Relaxed structures from a DFT study of a Ga dangling bond (backed by three N) near the interface of SiO2 on the polar faces of Al0.25Ga0.75N

They can include metastable forms and reference structures, such as a clean host or a free molecule. Learned potentials proposed many of the starting structures, and made any amorphous part.

A reaction's end (Al20Ga59H7N75O73Si33, net moment 1 μB), relaxed in r2SCAN:
267
Lattice="11.4786 0 0 -0.4415 11.4701 0 0.8757 -0.6175 24.9292" pbc="T T T"
N 2.268 8.833 0.436
N 8.464 7.173 0.493
N 4.588 11.053 0.575
N 9.37 4.15 0.674
N 6.212 4.887 0.737
N 3.265 5.711 0.708
N 0.127 6.439 0.689
N 5.394 7.922 0.674
N 1.001 3.387 0.836
N 10.723 9.556 0.832
N 7.749 10.313 0.828
N 1.843 0.407 0.855
N 10.34 1.128 0.921
N 7.19 1.896 0.857
N 4.1 2.691 0.948
Ga 7.999 5.399 1.247
Ga 10.262 7.705 1.223
Ga 4.063 9.288 1.203
Ga 6.758 0.076 1.335
Ga 3.709 0.841 1.296
Ga 11.121 4.692 1.324
Ga 1.888 7.023 1.252
Ga 7.186 8.507 1.3
Al 1.019 10.058 1.27
Al 0.56 1.65 1.448
Ga 8.977 2.386 1.394
Ga 2.752 3.97 1.416
Al 4.988 6.166 1.367
Al 9.451 10.847 1.418
Ga 5.877 3.163 1.49
N 7.997 5.441 3.234
N 1.937 7.004 3.242
N 10.238 7.712 3.201
N 7.121 8.477 3.247
N 4.07 9.217 3.208
N 1.065 9.976 3.189
N 6.735 0.082 3.287
N 3.688 0.848 3.273
N 0.591 1.64 3.312
N 8.934 2.4 3.337
N 2.771 3.992 3.35
N 11.133 4.683 3.271
N 4.97 6.21 3.268
N 9.405 10.788 3.292
N 5.871 3.2 3.403
Ga 10.742 9.494 3.845
Ga 1.912 0.322 3.865
Ga 10.284 1.119 3.909
Ga 4.084 2.648 3.935
Ga 0.996 3.433 3.936
Ga 9.356 4.204 3.912
Al 6.281 4.968 3.914
Al 3.226 5.74 3.899
Ga 0.128 6.473 3.86
Ga 8.476 7.214 3.878
Al 5.386 7.979 3.855
Al 2.345 8.751 3.866
Ga 7.62 10.267 3.898
Ga 4.534 11.013 3.902
Ga 7.17 1.867 3.957
N 1.895 0.331 5.814
N 10.272 1.108 5.842
N 6.282 4.962 5.811
N 3.193 5.744 5.805
N 0.147 6.441 5.835
N 8.477 7.234 5.83
N 5.371 8.015 5.768
N 2.363 8.726 5.795
N 10.726 9.502 5.793
N 7.145 1.832 5.894
N 4.072 2.642 5.877
N 0.959 3.442 5.868
N 9.403 4.209 5.86
N 7.573 10.301 5.854
N 4.553 10.998 5.87
Ga 0.567 1.622 6.445
Ga 8.936 2.394 6.441
Al 11.142 4.689 6.445
Al 1.887 6.97 6.409
Ga 10.257 7.726 6.432
Al 4.099 9.244 6.437
Ga 1.01 10.014 6.426
Ga 9.379 10.777 6.417
Al 6.718 0.079 6.468
Ga 3.66 0.834 6.464
Ga 5.852 3.178 6.49
Ga 2.745 3.949 6.459
Ga 8.038 5.452 6.507
Ga 4.969 6.236 6.5
Ga 7.133 8.496 6.481
N 11.142 4.658 8.332
N 1.888 6.944 8.313
N 6.704 0.096 8.364
N 3.623 0.874 8.425
N 0.592 1.581 8.386
N 8.93 2.382 8.36
N 5.816 3.215 8.45
N 2.777 3.905 8.404
N 10.222 7.743 8.376
N 7.089 8.468 8.445
N 4.131 9.216 8.353
N 1.006 10.067 8.396
N 9.373 10.767 8.35
N 7.992 5.428 8.459
N 5.018 6.231 8.497
Ga 10.254 1.096 8.949
Ga 0.076 6.455 8.932
Ga 2.338 8.739 8.898
Al 1.888 0.358 8.968
Ga 7.165 1.894 9.015
Al 4.076 2.658 8.967
Ga 0.993 3.386 9.032
Ga 9.374 4.157 9.019
Ga 3.233 5.675 9.046
Ga 10.688 9.515 9.005
Ga 7.599 10.273 8.986
Ga 4.513 11.022 9.02
Al 6.283 4.939 9.138
Ga 8.463 7.221 9.093
Al 5.38 7.995 9.143
N 4.056 2.667 10.828
N 1.884 0.355 10.896
N 10.247 1.106 10.854
N 9.397 4.096 10.935
N 11.585 6.483 10.852
N 2.298 8.686 10.851
N 7.622 10.284 10.901
N 7.23 1.895 10.952
N 0.956 3.297 10.987
N 3.167 5.721 11.05
N 8.485 7.224 11.034
N 10.703 9.547 10.997
N 4.468 10.993 11.016
N 6.29 4.923 11.098
N 5.308 8.063 11.12
Al 1.822 6.944 11.215
Ga 1.027 10.022 11.332
Ga 3.674 0.919 11.419
Ga 6.727 0.114 11.525
Al 0.492 1.528 11.516
Al 8.982 2.356 11.549
Ga 11.163 4.667 11.521
Ga 9.354 10.829 11.514
Ga 5.816 3.077 11.6
Ga 2.72 3.867 11.727
Ga 8.135 5.399 11.691
Ga 10.267 7.721 11.725
Ga 7.173 8.53 11.673
Al 3.91 9.289 11.697
Ga 4.957 6.213 11.803
O 11.709 0.955 13.14
O 5.319 2.127 13.114
O 9.302 2.138 13.243
O 11.428 5.162 13.248
H 10.509 7.872 13.23
O 2.904 9.497 13.198
O 6.91 -0.121 13.286
H 3.063 0.363 13.418
O 8.745 5.298 13.396
O 7.548 8.893 13.435
H 3.094 1.11 13.545
O 5.043 6.162 13.631
O 9.086 11.041 13.682
Si 10.302 1.085 13.935
Si 7.512 10.388 14.019
Si 10.138 5.255 14.206
Si 5.372 2.356 14.708
Si 3.139 9.257 14.811
O 6.473 3.543 14.921
Si 4.274 6.326 15.039
O 3.453 7.711 15.037
O 3.835 2.693 15.145
O 4.412 10.194 15.064
O 10.254 4.003 15.223
O 3.102 5.188 15.151
O 10.181 6.558 15.208
O 10.677 1.455 15.463
O 5.811 1.108 15.633
O 7.012 10.48 15.561
O 1.26 3.201 15.662
Si 2.789 3.738 15.801
O 1.897 9.584 15.817
Si 5.502 10.999 15.93
Si 11.164 2.935 15.991
O 7.903 5.558 16.026
Si 7.272 4.054 16.226
O 5.228 6.385 16.382
Si 9.071 6.675 16.363
O 8.705 8.263 16.575
O 10.939 9.715 16.705
O 8.302 2.946 16.798
Si 1.002 9.435 17.174
O 3.099 3.853 17.363
O 6.145 4.18 17.392
Si 9.502 9.409 17.417
O 5.113 10.648 17.447
O 10.783 3.03 17.576
O 8.599 10.729 17.728
Si 5.739 5.696 17.785
O 9.623 6.223 17.821
O 1.098 7.979 17.934
Si 9.245 2.937 18.13
O 1.497 10.574 18.242
O 7.056 6.274 18.59
Si 3.209 4.648 18.746
O 4.495 5.639 18.806
O 1.911 5.592 18.931
O 9.925 8.909 18.906
Si 5.483 -0.386 18.996
O 9.076 1.578 18.968
Si 8.58 5.778 18.984
Si 8.55 0.061 19.077
O 4.529 0.923 19.147
O 8.768 4.165 19.093
O 6.978 0.075 19.348
Si 1.452 7.103 19.278
Si 1.74 -0.343 19.765
O 3.407 3.459 19.806
O 4.543 9.77 19.833
O 2.125 1.214 19.965
O 2.684 7.862 19.998
Si 3.607 1.887 20.089
Si 10.032 9.834 20.242
O 11.25 10.883 20.196
O 11.685 6.879 20.318
O 9.023 6.484 20.361
O 8.725 10.76 20.367
Si 3.337 9.148 20.729
O 2.218 10.313 20.815
Si 10.304 7.123 21.117
O 10.181 8.716 21.379
O 4.34 1.93 21.524
O 5.759 -0.251 22.089
O 3.659 8.682 22.26
Si 5.233 1.167 22.606
O 10.177 6.464 22.632
O 6.156 8.628 23.146
O 5.333 4.173 23.227
O 1.553 7.305 23.217
O 11.483 4.236 23.28
O 2.735 4.703 23.326
O 6.437 1.93 23.386
O 10.159 1.903 23.374
O 8.768 4.107 23.364
O 7.402 6.25 23.386
O 1.522 0.878 23.483
O 4.676 6.598 23.522
O 8.733 8.324 23.542
Si 2.683 8.383 23.54
Ga 5.992 10.363 23.517
O 8.177 -0.568 23.557
O 10.314 10.35 23.617
O 4.103 0.655 23.735
Ga 7.006 3.717 23.72
Ga 1.165 5.567 23.661
Si 8.96 6.741 23.679
O 1.973 9.86 23.658
Si 10.189 3.45 23.785
Si 4.186 5.069 23.833
Si 6.144 7.226 23.823
Ga 11.256 0.592 23.869
Si 2.689 -0.058 24.023
Si 8.839 9.851 23.985
H 1.905 2.758 24.74
H 11.545 9.03 24.739
H 8.025 1.253 24.76
H 5.07 2.122 24.864

A reaction's end (Al20Ga59H7N75O73Si33, net moment 1 μB), relaxed in r2SCAN:
267
Lattice="11.4786 0 0 -0.4415 11.4701 0 0.8757 -0.6175 24.9292" pbc="T T T"
N 2.286 8.827 0.437
N 8.482 7.164 0.492
N 4.61 11.05 0.579
N 9.39 4.143 0.678
N 6.231 4.88 0.74
N 3.284 5.704 0.712
N 0.147 6.433 0.696
N 5.411 7.919 0.677
N 1.021 3.38 0.841
N 10.741 9.551 0.836
N 7.771 10.312 0.837
N 1.865 0.403 0.858
N 10.361 1.121 0.925
N 7.213 1.891 0.863
N 4.122 2.683 0.948
Ga 10.281 7.7 1.229
Ga 4.082 9.286 1.209
Ga 6.779 0.072 1.346
Ga 3.731 0.835 1.304
Ga 11.142 4.686 1.333
Ga 8.02 5.393 1.254
Ga 1.908 7.019 1.259
Ga 7.207 8.503 1.306
Al 1.039 10.053 1.275
Ga 9 2.38 1.404
Ga 2.773 3.961 1.42
Al 5.008 6.161 1.369
Al 9.473 10.842 1.432
Al 0.581 1.644 1.456
Ga 5.898 3.157 1.496
N 8.023 5.436 3.241
N 1.961 7.001 3.244
N 10.262 7.709 3.205
N 4.096 9.214 3.21
N 1.089 9.972 3.191
N 6.762 0.077 3.296
N 3.714 0.842 3.278
N 0.615 1.633 3.318
N 8.962 2.394 3.347
N 11.158 4.677 3.277
N 4.996 6.206 3.269
N 7.148 8.473 3.252
N 9.433 10.783 3.304
N 5.897 3.194 3.408
N 2.795 3.984 3.353
Ga 1.938 0.315 3.874
Ga 10.312 1.112 3.926
Ga 4.109 2.642 3.941
Ga 1.019 3.425 3.945
Ga 9.382 4.199 3.924
Al 6.307 4.965 3.918
Al 3.252 5.736 3.898
Ga 0.151 6.469 3.866
Ga 8.504 7.211 3.89
Al 5.412 7.976 3.859
Al 2.371 8.749 3.87
Ga 10.77 9.489 3.858
Ga 7.649 10.262 3.912
Ga 4.56 11.008 3.912
Ga 7.197 1.862 3.965
N 1.926 0.326 5.82
N 6.312 4.961 5.814
N 3.223 5.742 5.797
N 0.173 6.437 5.836
N 8.512 7.233 5.844
N 5.402 8.014 5.769
N 2.394 8.727 5.791
N 10.763 9.498 5.806
N 10.306 1.1 5.861
N 7.179 1.827 5.901
N 4.101 2.637 5.881
N 0.983 3.434 5.877
N 9.432 4.203 5.873
N 7.611 10.297 5.868
N 4.586 10.996 5.879
Al 1.916 6.97 6.403
Al 4.126 9.24 6.445
Ga 1.048 10.011 6.448
Ga 9.42 10.766 6.443
Al 6.753 0.074 6.478
Ga 3.688 0.828 6.475
Ga 0.605 1.61 6.465
Ga 8.969 2.386 6.453
Ga 5.884 3.175 6.487
Ga 2.772 3.952 6.456
Al 11.174 4.688 6.456
Ga 8.065 5.451 6.513
Ga 4.994 6.236 6.503
Ga 10.296 7.726 6.457
Ga 7.162 8.493 6.489
N 11.176 4.658 8.345
N 1.918 6.945 8.285
N 6.748 0.094 8.374
N 3.658 0.871 8.436
N 0.636 1.561 8.411
N 8.966 2.372 8.376
N 5.851 3.212 8.444
N 2.802 3.909 8.392
N 10.272 7.749 8.405
N 4.165 9.212 8.355
N 1.055 10.067 8.41
N 9.426 10.754 8.382
N 8.019 5.427 8.469
N 5.043 6.234 8.492
N 7.123 8.467 8.455
Al 4.103 2.666 8.943
Ga 2.366 8.715 8.933
Al 1.937 0.339 9.025
Ga 10.297 1.087 8.969
Ga 7.194 1.895 9.021
Ga 1.03 3.374 9.02
Ga 9.403 4.154 9.006
Ga 0.145 6.463 8.959
Ga 7.644 10.267 8.995
Ga 4.549 11.015 9.014
Al 6.297 4.94 9.13
Ga 3.239 5.696 9.055
Ga 8.505 7.227 9.091
Al 5.408 7.992 9.144
Ga 10.767 9.517 9.06
N 4.075 2.698 10.791
N 2.356 8.661 10.841
N 10.29 1.102 10.879
N 9.421 4.09 10.939
N 0.155 6.466 10.876
N 7.677 10.278 10.915
N 1.957 0.354 10.977
N 7.251 1.902 10.97
N 0.982 3.292 10.984
N 3.192 5.706 11.005
N 8.514 7.228 11.035
N 4.524 11.002 11.01
N 6.302 4.917 11.098
N 5.337 8.065 11.138
N 10.806 9.553 11.067
Ga 3.76 0.954 11.429
Ga 11.191 4.667 11.409
Ga 6.777 0.103 11.519
Al 1.871 6.952 11.524
Ga 1.169 9.999 11.542
Ga 9.419 10.81 11.52
Al 0.541 1.517 11.552
Al 9.01 2.345 11.56
Ga 5.816 3.067 11.592
Ga 2.754 3.894 11.648
Ga 8.135 5.403 11.635
Ga 10.316 7.722 11.713
Ga 7.199 8.528 11.682
Al 3.924 9.307 11.659
Ga 4.942 6.205 11.795
O 5.151 2.046 13.072
O 2.727 9.711 13.12
O 11.723 0.964 13.182
H 2.743 3.759 13.172
H 10.458 7.788 13.238
O 6.949 -0.067 13.289
O 9.322 2.14 13.258
O 11.382 5.139 13.314
O 8.716 5.253 13.359
H 0.619 5.816 13.425
O 7.532 8.91 13.451
O 4.985 6.068 13.634
O 9.093 11.036 13.742
Si 10.306 1.075 13.959
Si 7.506 10.406 14.036
Si 9.999 5.242 14.276
Si 5.267 2.324 14.671
Si 3.033 9.324 14.714
O 6.423 3.484 14.828
O 3.381 7.765 14.804
O 4.365 10.185 14.948
Si 4.179 6.373 14.995
O 3.782 2.747 15.172
O 10.184 3.973 15.218
O 2.999 5.261 15.247
O 10.116 6.553 15.226
O 10.652 1.45 15.498
O 5.71 1.091 15.61
O 6.939 10.477 15.562
O 1.185 3.254 15.682
Si 2.726 3.771 15.831
O 1.864 9.593 15.812
O 7.822 5.575 15.941
Si 5.413 10.978 15.88
Si 11.109 2.931 16.023
Si 7.166 4.068 16.142
O 5.114 6.513 16.357
Si 8.969 6.693 16.359
O 8.644 8.282 16.555
O 10.906 9.697 16.672
O 8.197 2.996 16.776
Si 0.965 9.431 17.165
O 6.002 4.243 17.256
O 3.007 3.815 17.4
Si 9.468 9.424 17.388
O 4.96 10.613 17.38
O 10.677 3.064 17.588
Si 5.627 5.749 17.721
O 8.586 10.758 17.675
O 9.513 6.21 17.801
O 1.063 7.965 17.909
Si 9.127 2.965 18.115
O 1.439 10.564 18.246
O 6.96 6.289 18.532
Si 3.141 4.636 18.765
O 4.412 5.649 18.77
Si 5.393 -0.41 18.932
O 8.954 1.596 18.93
O 9.878 8.926 18.878
Si 8.482 0.061 19.019
O 1.839 5.576 18.954
Si 8.468 5.789 18.973
O 4.476 0.922 19.112
O 8.639 4.176 19.092
O 6.907 0.017 19.239
Si 1.39 7.098 19.269
Si 1.69 -0.349 19.773
O 3.376 3.459 19.831
O 4.467 9.763 19.799
O 2.092 1.204 19.975
O 2.618 7.85 19.997
Si 3.577 1.878 20.087
Si 9.967 9.85 20.22
O 11.194 10.89 20.195
O 8.928 6.507 20.336
O 11.597 6.9 20.279
O 8.66 10.779 20.316
Si 3.283 9.135 20.72
O 2.158 10.294 20.82
Si 10.222 7.134 21.091
O 10.087 8.727 21.353
O 4.343 1.903 21.504
O 5.778 -0.264 22.081
O 3.646 8.666 22.239
Si 5.244 1.153 22.594
O 10.135 6.46 22.594
O 6.15 8.625 23.146
O 5.346 4.171 23.227
O 1.557 7.3 23.223
O 11.482 4.255 23.277
O 2.749 4.694 23.331
O 6.447 1.924 23.37
O 10.187 1.902 23.373
O 8.778 4.096 23.369
O 7.401 6.244 23.389
O 1.539 0.869 23.485
O 4.679 6.595 23.527
Si 2.694 8.373 23.542
Ga 6.01 10.362 23.52
O 8.196 -0.573 23.558
O 8.732 8.319 23.562
O 10.33 10.341 23.613
O 4.12 0.647 23.729
Ga 7.017 3.707 23.724
Ga 1.183 5.561 23.672
Si 8.957 6.734 23.683
O 1.993 9.854 23.662
Si 10.203 3.447 23.79
Si 4.2 5.063 23.839
Si 6.149 7.225 23.829
Ga 11.274 0.584 23.876
Si 2.707 -0.064 24.027
Si 8.857 9.847 23.995
H 1.925 2.75 24.745
H 11.561 9.027 24.744
H 8.051 1.246 24.766
H 5.091 2.11 24.864

A reaction's end (Al20Ga59H7N75O73Si33, net moment 1 μB), relaxed in HSE06:
267
Lattice="11.4786 0 0 -0.4415 11.4701 0 0.8757 -0.6175 24.9292" pbc="T T T"
N 2.288 8.836 0.449
N 8.482 7.179 0.494
N 4.606 11.06 0.592
N 9.387 4.156 0.687
N 6.227 4.891 0.747
N 3.282 5.714 0.719
N 0.147 6.443 0.706
N 5.411 7.929 0.689
N 10.742 9.562 0.844
N 7.767 10.317 0.848
N 1.866 0.412 0.872
N 10.356 1.134 0.935
N 7.207 1.902 0.873
N 1.019 3.391 0.851
N 4.118 2.692 0.959
Ga 10.28 7.711 1.232
Ga 4.08 9.296 1.215
Ga 6.777 0.082 1.35
Ga 3.729 0.845 1.316
Ga 11.139 4.696 1.336
Ga 8.014 5.407 1.251
Ga 1.907 7.03 1.264
Ga 7.204 8.509 1.308
Al 1.038 10.062 1.28
Ga 8.994 2.393 1.406
Ga 2.772 3.972 1.425
Al 5.005 6.171 1.374
Al 9.471 10.853 1.432
Al 0.577 1.653 1.459
Ga 5.893 3.169 1.502
N 8.016 5.448 3.238
N 1.955 7.012 3.249
N 10.255 7.719 3.208
N 4.088 9.225 3.215
N 1.084 9.982 3.197
N 6.754 0.088 3.299
N 3.708 0.854 3.288
N 0.61 1.644 3.321
N 8.954 2.406 3.347
N 11.151 4.689 3.28
N 4.988 6.217 3.273
N 7.139 8.482 3.253
N 9.425 10.793 3.305
N 5.89 3.206 3.412
N 2.789 3.998 3.357
Ga 1.931 0.326 3.872
Ga 10.304 1.124 3.916
Ga 4.102 2.656 3.943
Ga 1.012 3.439 3.94
Ga 9.373 4.211 3.919
Al 6.3 4.976 3.917
Al 3.244 5.749 3.903
Ga 0.146 6.48 3.865
Ga 8.493 7.221 3.885
Al 5.403 7.986 3.86
Al 2.366 8.757 3.873
Ga 10.763 9.499 3.853
Ga 7.639 10.273 3.904
Ga 4.554 11.017 3.912
Ga 7.19 1.873 3.962
N 1.915 0.337 5.819
N 10.294 1.115 5.85
N 6.301 4.973 5.811
N 3.212 5.754 5.803
N 0.164 6.45 5.836
N 8.498 7.244 5.835
N 5.39 8.024 5.771
N 2.381 8.737 5.797
N 10.751 9.51 5.801
N 7.167 1.839 5.896
N 4.09 2.65 5.882
N 0.976 3.447 5.87
N 9.42 4.216 5.864
N 7.596 10.307 5.859
N 4.573 11.005 5.877
Ga 8.958 2.399 6.443
Al 11.162 4.698 6.445
Al 1.906 6.98 6.406
Ga 10.279 7.735 6.439
Al 4.117 9.249 6.441
Ga 1.034 10.024 6.439
Ga 9.403 10.783 6.422
Al 6.74 0.086 6.47
Ga 3.678 0.841 6.465
Ga 0.59 1.626 6.451
Ga 5.874 3.188 6.48
Ga 2.76 3.962 6.454
Ga 8.056 5.462 6.505
Ga 4.986 6.246 6.498
Ga 7.15 8.505 6.481
N 11.162 4.668 8.329
N 1.906 6.958 8.299
N 6.729 0.105 8.364
N 3.647 0.884 8.423
N 0.618 1.584 8.394
N 8.951 2.386 8.361
N 5.841 3.226 8.434
N 2.79 3.923 8.392
N 10.246 7.755 8.382
N 7.107 8.478 8.444
N 4.146 9.223 8.355
N 1.036 10.08 8.41
N 9.4 10.773 8.356
N 8.008 5.437 8.456
N 5.032 6.241 8.491
Ga 10.28 1.102 8.949
Al 4.095 2.678 8.932
Ga 0.108 6.466 8.93
Ga 2.356 8.736 8.917
Al 1.92 0.369 8.988
Ga 7.183 1.906 9.009
Ga 1.013 3.395 9.024
Ga 9.393 4.166 9.004
Ga 3.24 5.696 9.046
Ga 10.721 9.527 9.016
Ga 7.623 10.28 8.98
Ga 4.536 11.028 9.007
Al 6.294 4.949 9.128
Ga 8.483 7.232 9.083
Al 5.397 8.003 9.14
N 4.078 2.7 10.78
N 0.129 6.487 10.84
N 1.938 0.377 10.937
N 10.275 1.113 10.852
N 9.409 4.104 10.918
N 2.317 8.685 10.861
N 7.652 10.291 10.895
N 7.24 1.906 10.952
N 0.969 3.31 10.98
N 3.177 5.735 11.024
N 8.497 7.233 11.024
N 10.746 9.566 11.008
N 4.499 11.006 10.997
N 6.295 4.925 11.09
N 5.323 8.074 11.12
Al 1.831 6.951 11.319
Ga 3.743 0.959 11.4
Ga 1.076 10.039 11.374
Ga 6.756 0.113 11.508
Al 0.519 1.542 11.524
Al 9.001 2.364 11.531
Ga 11.171 4.677 11.493
Ga 9.384 10.836 11.511
Ga 5.815 3.076 11.582
Ga 2.743 3.881 11.687
Ga 8.137 5.404 11.657
Ga 10.287 7.728 11.695
Ga 7.188 8.541 11.664
Al 3.923 9.313 11.684
Ga 4.956 6.219 11.784
O 11.718 0.961 13.14
O 5.172 2.053 13.058
O 9.315 2.143 13.222
O 11.386 5.177 13.239
H 1.223 6.548 13.194
H 1.801 7.075 13.239
H 10.512 7.86 13.212
O 2.889 9.578 13.178
O 6.922 -0.096 13.273
O 8.707 5.267 13.371
O 7.543 8.916 13.426
O 5.005 6.144 13.617
O 9.09 11.05 13.663
Si 10.305 1.089 13.917
Si 7.515 10.409 14.006
Si 10.085 5.243 14.188
Si 5.272 2.292 14.663
Si 3.115 9.256 14.778
O 6.409 3.459 14.857
O 3.345 7.679 14.923
Si 4.216 6.324 15.006
O 3.766 2.673 15.134
O 3.063 5.171 15.14
O 4.463 10.058 15.063
O 10.214 3.995 15.198
O 10.117 6.546 15.183
O 10.653 1.453 15.451
O 7.016 10.508 15.547
O 5.703 1.044 15.582
O 1.206 3.214 15.662
Si 2.739 3.725 15.792
O 1.902 9.583 15.816
Si 5.486 10.956 15.911
Si 11.118 2.934 15.981
O 7.825 5.547 15.961
Si 7.194 4.036 16.151
Si 8.999 6.652 16.329
O 5.148 6.429 16.36
O 8.674 8.244 16.565
O 10.932 9.669 16.681
O 8.231 2.958 16.762
Si 0.995 9.416 17.162
O 6.053 4.19 17.295
O 3.04 3.841 17.353
Si 9.493 9.383 17.396
O 5.089 10.63 17.43
O 10.71 3.033 17.555
Si 5.676 5.698 17.736
O 8.6 10.708 17.703
O 9.546 6.174 17.775
O 1.105 7.962 17.924
Si 9.169 2.934 18.093
O 1.467 10.559 18.231
O 6.998 6.251 18.547
Si 3.172 4.623 18.738
O 4.452 5.62 18.774
O 9.005 1.567 18.913
O 1.878 5.566 18.948
O 9.916 8.899 18.886
Si 5.464 -0.42 18.982
Si 8.53 0.039 19.04
Si 8.515 5.753 18.953
O 4.526 0.896 19.145
O 8.687 4.142 19.075
O 6.964 0.014 19.327
Si 1.431 7.084 19.275
Si 1.728 -0.368 19.757
O 3.396 3.429 19.785
O 4.52 9.742 19.822
O 2.127 1.182 19.967
O 2.665 7.828 20.001
Si 3.605 1.862 20.083
Si 10.014 9.825 20.219
O 11.243 10.858 20.194
O 8.985 6.468 20.316
O 11.646 6.884 20.296
O 8.723 10.768 20.334
Si 3.32 9.116 20.721
O 2.199 10.276 20.797
Si 10.256 7.113 21.084
O 10.123 8.703 21.353
O 4.345 1.919 21.513
O 5.773 -0.242 22.11
O 3.651 8.664 22.252
Si 5.236 1.174 22.609
O 10.133 6.463 22.597
O 5.354 4.206 23.227
O 1.564 7.311 23.248
O 6.153 8.638 23.171
O 11.482 4.27 23.295
O 2.756 4.709 23.343
O 6.429 1.949 23.389
O 10.193 1.92 23.386
O 8.778 4.108 23.387
O 7.404 6.261 23.4
O 1.536 0.874 23.514
O 4.68 6.615 23.549
Ga 6.01 10.374 23.534
O 8.194 -0.564 23.586
O 8.735 8.332 23.565
Si 2.702 8.381 23.554
O 10.326 10.351 23.643
O 4.112 0.67 23.742
Ga 7.015 3.725 23.728
Ga 1.191 5.571 23.681
Si 8.96 6.748 23.683
O 2.011 9.865 23.677
Si 10.203 3.463 23.8
Si 4.204 5.082 23.847
Si 6.152 7.236 23.843
Ga 11.27 0.595 23.884
Si 2.71 -0.054 24.043
Si 8.854 9.854 24.01
H 8.043 1.256 24.778
H 1.922 2.752 24.757
H 11.563 9.043 24.755
H 5.09 2.111 24.877
